Relaxed structures: P-3m1 CaMg2Sb2(0001) on P3221 SiO2(10-10)

4 cells of CaMg2Sb2(0001) on 3 of SiO2(10-10), with [11-20] along [1-210]; the film is strained by +4.8% and +0.2% in the plane and −1.4% along its normal. The learned potential PET-MAD placed the film on the substrate, for up to three pairs of terminations. DFT then relaxed up to 6 Å on each side of the interface, with the rest of the substrate held and the rest of the film rigid, and the same atoms of each slab alone.

The interface (12 Ca, 24 Mg, 90 O, 24 Sb and 45 Si atoms), relaxed in r2SCAN+rVV10:
195
Lattice="4.874 0 0 0 16.1483 0 0 0 56" pbc="T T F"
O 0.984 3.945 7.423
O 0.984 9.328 7.423
O 0.984 14.711 7.423
O 2.753 0.761 7.662
O 2.753 6.143 7.662
O 2.753 11.526 7.662
Si 1.468 5.165 8.213
Si 1.468 10.547 8.213
Si 1.468 15.93 8.213
Si 3.839 1.584 8.431
Si 3.839 6.967 8.431
Si 3.839 12.349 8.431
O 0.406 1.032 8.519
O 0.406 6.415 8.519
O 0.406 11.797 8.519
O 3.558 2.802 9.375
O 3.558 8.185 9.375
O 3.558 13.568 9.375
O 1.97 4.863 9.777
O 1.97 10.246 9.777
O 1.97 15.629 9.777
Si 2.636 3.586 10.472
Si 2.636 8.969 10.472
Si 2.636 14.352 10.472
O 1.626 2.469 11.047
O 1.626 7.852 11.047
O 1.626 13.235 11.047
O 3.572 4.16 11.659
O 3.572 9.543 11.659
O 3.572 14.926 11.659
O 4.532 1.18 12.182
O 4.532 6.563 12.182
O 4.532 11.946 12.182
Si 1.129 1.802 12.427
Si 1.129 7.185 12.427
Si 1.129 12.568 12.427
Si 3.569 0 12.727
Si 3.569 5.383 12.727
Si 3.569 10.765 12.727
O 2.092 0.604 12.953
O 2.092 5.987 12.953
O 2.092 11.37 12.953
O 1.107 2.984 13.522
O 1.107 8.367 13.522
O 1.107 13.75 13.522
O 4.112 4.779 14.12
O 4.112 10.161 14.12
O 4.112 15.544 14.12
Si 0.173 3.588 14.688
Si 0.173 8.971 14.688
Si 0.173 14.354 14.688
O 4.112 2.398 15.256
O 4.112 7.781 15.256
O 4.112 13.164 15.256
O 1.107 4.193 15.854
O 1.107 9.575 15.854
O 1.107 14.958 15.854
O 2.092 1.19 16.422
O 2.092 6.573 16.422
O 2.092 11.956 16.422
Si 3.569 1.794 16.648
Si 3.569 7.177 16.648
Si 3.569 12.56 16.648
Si 1.132 0 16.948
Si 1.132 5.383 16.948
Si 1.132 10.765 16.948
O 4.529 0.604 17.174
O 4.529 5.987 17.174
O 4.529 11.37 17.174
O 3.544 2.984 17.743
O 3.544 8.367 17.743
O 3.544 13.75 17.743
O 1.675 4.779 18.341
O 1.675 10.161 18.341
O 1.675 15.544 18.341
Si 2.61 3.588 18.909
Si 2.61 8.971 18.909
Si 2.61 14.354 18.909
O 1.675 2.398 19.477
O 1.675 7.781 19.477
O 1.675 13.164 19.477
O 3.544 4.193 20.075
O 3.544 9.575 20.075
O 3.544 14.958 20.075
O 4.529 1.19 20.643
O 4.529 6.573 20.643
O 4.529 11.956 20.643
Si 1.132 1.794 20.869
Si 1.132 7.177 20.869
Si 1.132 12.56 20.869
Si 3.569 0 21.169
Si 3.569 5.383 21.169
Si 3.569 10.765 21.169
O 2.092 0.604 21.395
O 2.092 5.987 21.395
O 2.092 11.37 21.395
O 1.107 2.984 21.964
O 1.107 8.367 21.964
O 1.107 13.75 21.964
O 4.116 4.779 22.56
O 4.15 10.184 22.557
O 4.119 15.55 22.559
Si 0.175 3.589 23.122
Si 0.111 8.911 23.096
Si 0.189 14.382 23.155
O 3.999 7.692 23.476
O 4.12 2.438 23.756
O 4.107 13.281 23.851
O 1.139 4.161 24.274
O 1.138 15.058 24.285
O 0.927 9.326 24.416
O 2.292 11.471 24.482
O 2.063 6.546 24.707
O 2.158 1.274 24.914
Si 3.523 7.173 24.923
Si 3.494 12.405 25.061
Si 3.613 1.911 25.192
Si 1.105 5.403 25.286
Si 1.179 10.639 25.309
Si 1.187 0.087 25.384
O 4.495 6.006 25.498
O 4.68 11.437 25.611
O 4.613 0.729 25.7
O 3.535 8.426 25.941
O 2.657 13.24 26.162
O 3.51 3.104 26.28
O 1.563 4.874 26.752
O 1.787 10.211 26.79
O 1.854 15.654 26.794
O 0.103 13.806 27.061
Si 1.666 13.983 27.184
Si 2.623 8.764 27.251
Si 2.589 3.737 27.499
O 1.485 7.701 27.458
O 1.586 2.647 28.11
Mg 0.845 6.146 28.23
Mg 1.731 0.768 28.408
Mg 1.262 10.7 28.715
Mg 4.319 14.353 28.813
Sb 3.8 9.28 29.448
Sb 3.452 5.089 29.479
Sb 1.94 13.229 29.668
Sb 4.144 0.686 29.9
Ca 1.013 3.21 30.396
Ca 1.907 7.659 31.52
Ca 4.138 11.738 31.529
Ca 1.753 15.745 31.711
Sb 4.267 6.365 33.236
Sb 1.75 10.386 33.211
Sb 1.787 2.268 33.344
Sb 4.215 14.335 33.334
Mg 4.222 0.975 34.175
Mg 1.785 5.012 34.175
Mg 4.222 9.049 34.175
Mg 1.785 13.086 34.175
Mg 1.788 2.282 36.177
Mg 4.225 6.319 36.177
Mg 1.788 10.356 36.177
Mg 4.225 14.393 36.177
Sb 4.222 0.965 37.066
Sb 1.785 5.002 37.066
Sb 4.222 9.039 37.066
Sb 1.785 13.076 37.066
Ca 4.222 3.647 38.893
Ca 1.785 7.684 38.893
Ca 4.222 11.722 38.893
Ca 1.785 15.758 38.893
Sb 1.785 2.29 40.719
Sb 4.221 6.327 40.719
Sb 1.785 10.364 40.719
Sb 4.221 14.401 40.719
Mg 4.222 0.975 41.609
Mg 1.785 5.012 41.609
Mg 4.222 9.049 41.609
Mg 1.785 13.086 41.609
Mg 1.788 2.282 43.611
Mg 4.225 6.319 43.611
Mg 1.788 10.356 43.611
Mg 4.225 14.393 43.611
Sb 4.222 0.965 44.5
Sb 1.785 5.002 44.5
Sb 4.222 9.039 44.5
Sb 1.785 13.076 44.5
Ca 4.225 3.657 46.277
Ca 1.788 7.694 46.277
Ca 4.225 11.731 46.277
Ca 1.788 15.768 46.277
Sb 1.78 2.279 48.203
Sb 4.217 6.316 48.203
Sb 1.78 10.353 48.203
Sb 4.217 14.39 48.203
Mg 4.215 0.966 48.723
Mg 1.778 5.003 48.723
Mg 4.215 9.04 48.723
Mg 1.778 13.078 48.723

The strained slab of P-3m1 CaMg2Sb2(0001) alone (12 Ca, 24 Mg and 24 Sb atoms), relaxed in r2SCAN+rVV10:
60
Lattice="4.874 0 0 0 16.1483 0 0 0 33.6" pbc="T T F"
Mg 4.424 2.578 6.976
Mg 1.99 6.617 6.977
Mg 4.423 10.653 6.977
Mg 1.988 14.691 6.976
Sb 1.989 3.891 7.487
Sb 4.428 7.927 7.49
Sb 1.988 11.965 7.488
Sb 4.425 16.001 7.488
Ca 1.992 1.233 9.411
Ca 4.43 5.269 9.412
Ca 1.986 9.307 9.411
Ca 4.429 13.344 9.412
Sb 4.425 2.578 11.189
Sb 1.988 6.615 11.189
Sb 4.424 10.652 11.189
Sb 1.988 14.689 11.189
Mg 1.987 3.891 12.076
Mg 4.424 7.928 12.076
Mg 1.987 11.965 12.076
Mg 4.424 16.003 12.076
Mg 4.427 2.584 14.078
Mg 1.99 6.621 14.078
Mg 4.427 10.658 14.078
Mg 1.99 14.695 14.078
Sb 1.987 3.901 14.967
Sb 4.424 7.938 14.967
Sb 1.987 11.975 14.967
Sb 4.424 16.012 14.967
Ca 1.988 1.219 16.794
Ca 4.425 5.256 16.794
Ca 1.988 9.293 16.794
Ca 4.425 13.33 16.794
Sb 4.424 2.576 18.62
Sb 1.987 6.613 18.62
Sb 4.424 10.65 18.62
Sb 1.987 14.687 18.62
Mg 1.987 3.891 19.51
Mg 4.424 7.928 19.51
Mg 1.987 11.965 19.51
Mg 4.424 16.003 19.51
Mg 4.427 2.584 21.512
Mg 1.99 6.621 21.512
Mg 4.427 10.658 21.512
Mg 1.99 14.695 21.512
Sb 1.987 3.901 22.401
Sb 4.424 7.938 22.401
Sb 1.987 11.975 22.401
Sb 4.424 16.012 22.401
Ca 1.991 1.209 24.178
Ca 4.428 5.247 24.178
Ca 1.991 9.284 24.178
Ca 4.428 13.321 24.178
Sb 4.42 2.587 26.104
Sb 1.983 6.624 26.104
Sb 4.42 10.661 26.104
Sb 1.983 14.698 26.104
Mg 1.98 3.9 26.624
Mg 4.418 7.937 26.624
Mg 1.98 11.974 26.624
Mg 4.418 16.011 26.624

The interface (12 Ca, 24 Mg, 90 O, 24 Sb and 45 Si atoms), relaxed in r2SCAN+rVV10:
195
Lattice="4.874 0 0 0 16.1483 0 0 0 56" pbc="T T F"
O 4.473 4.505 6.932
O 4.473 9.888 6.932
O 4.473 15.271 6.932
Si 4.843 3.753 8.183
Si 4.843 9.136 8.183
Si 4.843 14.519 8.183
O 4.135 2.419 8.725
O 4.135 7.802 8.725
O 4.135 13.184 8.725
O 1.075 4.196 9.279
O 1.075 9.578 9.279
O 1.075 14.961 9.279
O 2.128 1.178 9.869
O 2.128 6.56 9.869
O 2.128 11.943 9.869
Si 3.595 1.794 10.115
Si 3.595 7.177 10.115
Si 3.595 12.559 10.115
Si 1.16 5.38 10.391
Si 1.16 10.763 10.391
Si 1.16 16.146 10.391
O 4.555 0.599 10.621
O 4.555 5.982 10.621
O 4.555 11.364 10.621
O 3.562 2.972 11.217
O 3.562 8.355 11.217
O 3.562 13.738 11.217
O 1.696 4.76 11.774
O 1.696 10.143 11.774
O 1.696 15.526 11.774
Si 2.619 3.579 12.377
Si 2.619 8.961 12.377
Si 2.619 14.344 12.377
O 1.676 2.396 12.942
O 1.676 7.778 12.942
O 1.676 13.161 12.942
O 3.544 4.193 13.542
O 3.544 9.575 13.542
O 3.544 14.958 13.542
O 4.529 1.19 14.111
O 4.529 6.573 14.111
O 4.529 11.956 14.111
Si 1.132 1.794 14.337
Si 1.132 7.177 14.337
Si 1.132 12.56 14.337
Si 3.569 0 14.637
Si 3.569 5.383 14.637
Si 3.569 10.765 14.637
O 2.092 0.604 14.862
O 2.092 5.987 14.862
O 2.092 11.37 14.862
O 1.107 2.984 15.431
O 1.107 8.367 15.431
O 1.107 13.75 15.431
O 4.112 4.779 16.029
O 4.112 10.161 16.029
O 4.112 15.544 16.029
Si 0.173 3.588 16.597
Si 0.173 8.971 16.597
Si 0.173 14.354 16.597
O 4.112 2.398 17.165
O 4.112 7.781 17.165
O 4.112 13.164 17.165
O 1.107 4.193 17.763
O 1.107 9.575 17.763
O 1.107 14.958 17.763
O 2.092 1.19 18.332
O 2.092 6.573 18.332
O 2.092 11.956 18.332
Si 3.569 1.794 18.558
Si 3.569 7.177 18.558
Si 3.569 12.56 18.558
Si 1.132 0 18.858
Si 1.132 5.383 18.858
Si 1.132 10.765 18.858
O 4.529 0.604 19.084
O 4.529 5.987 19.084
O 4.529 11.37 19.084
O 3.544 2.984 19.652
O 3.544 8.367 19.652
O 3.544 13.75 19.652
O 1.675 4.779 20.25
O 1.675 10.161 20.25
O 1.675 15.544 20.25
Si 2.61 3.588 20.818
Si 2.61 8.971 20.818
Si 2.61 14.354 20.818
O 1.675 2.398 21.386
O 1.675 7.781 21.386
O 1.675 13.164 21.386
O 3.544 4.193 21.984
O 3.544 9.575 21.984
O 3.544 14.958 21.984
O 4.529 1.19 22.553
O 4.529 6.573 22.553
O 4.529 11.956 22.553
Si 1.132 1.794 22.779
Si 1.132 7.177 22.779
Si 1.132 12.56 22.779
Si 3.57 0.005 23.062
Si 3.567 5.389 23.071
Si 3.574 10.759 23.086
O 2.094 0.605 23.295
O 2.086 5.98 23.289
O 2.09 11.354 23.292
O 1.002 2.924 23.937
O 1.13 8.342 23.924
O 1.15 13.749 23.876
O 4.136 15.515 24.415
O 4.138 4.827 24.457
O 4.11 10.099 24.467
Si 4.818 3.483 25.033
Si 0.101 14.268 24.986
Si 0.143 8.903 25.079
O 3.639 2.4 25.304
O 3.985 13.017 25.287
O 4.113 7.651 25.578
O 1.772 11.997 26.322
O 0.873 14.802 26.319
O 0.771 3.948 26.36
O 0.944 9.506 26.391
O 1.452 1.214 26.619
Si 3.02 1.723 26.665
Si 3.27 12.571 26.666
O 2.73 5.67 26.81
O 3.822 0.329 26.872
Si 3.753 6.925 26.985
Si 0.495 0.003 27.159
Si 0.885 10.953 27.178
O 4.113 11.2 27.193
Si 1.362 5.013 27.415
O 0.31 6.309 27.591
O 3.355 13.706 27.729
O 3.281 2.73 27.845
O 3.03 8.005 27.94
Mg 3.598 9.762 28.754
Mg 2.44 14.291 29.214
Mg 1.776 7.248 29.329
Mg 4.297 2.763 29.389
Sb 1.477 11.439 29.705
Sb 0.172 15.957 29.782
Sb 1.728 4.309 29.935
Sb 4.398 8.049 30.772
Ca 2.035 1.288 31.845
Ca 4.671 13.224 31.774
Ca 4.313 5.349 31.965
Ca 1.974 9.328 32.105
Sb 4.455 2.564 33.637
Sb 2.065 14.7 33.603
Sb 1.986 6.596 33.815
Sb 4.441 10.752 33.779
Mg 2.015 3.91 34.608
Mg 4.452 7.947 34.608
Mg 2.015 11.984 34.608
Mg 4.452 16.021 34.608
Mg 4.455 2.603 36.61
Mg 2.018 6.64 36.61
Mg 4.455 10.677 36.61
Mg 2.018 14.714 36.61
Sb 2.015 3.92 37.499
Sb 4.452 7.957 37.499
Sb 2.015 11.994 37.499
Sb 4.452 16.031 37.499
Ca 2.016 1.237 39.326
Ca 4.453 5.274 39.326
Ca 2.016 9.311 39.326
Ca 4.453 13.348 39.326
Sb 4.452 2.595 41.152
Sb 2.015 6.632 41.152
Sb 4.452 10.669 41.152
Sb 2.015 14.706 41.152
Mg 2.015 3.91 42.041
Mg 4.452 7.947 42.041
Mg 2.015 11.984 42.041
Mg 4.452 16.021 42.041
Mg 4.455 2.603 44.043
Mg 2.018 6.64 44.043
Mg 4.455 10.677 44.043
Mg 2.018 14.714 44.043
Sb 2.015 3.92 44.932
Sb 4.452 7.957 44.932
Sb 2.015 11.994 44.932
Sb 4.452 16.031 44.932
Ca 2.019 1.228 46.709
Ca 4.456 5.265 46.709
Ca 2.019 9.302 46.709
Ca 4.456 13.339 46.709
Sb 4.448 2.605 48.635
Sb 2.011 6.642 48.635
Sb 4.448 10.68 48.635
Sb 2.011 14.716 48.635
Mg 2.009 3.918 49.156
Mg 4.446 7.955 49.156
Mg 2.009 11.992 49.156
Mg 4.446 16.029 49.156
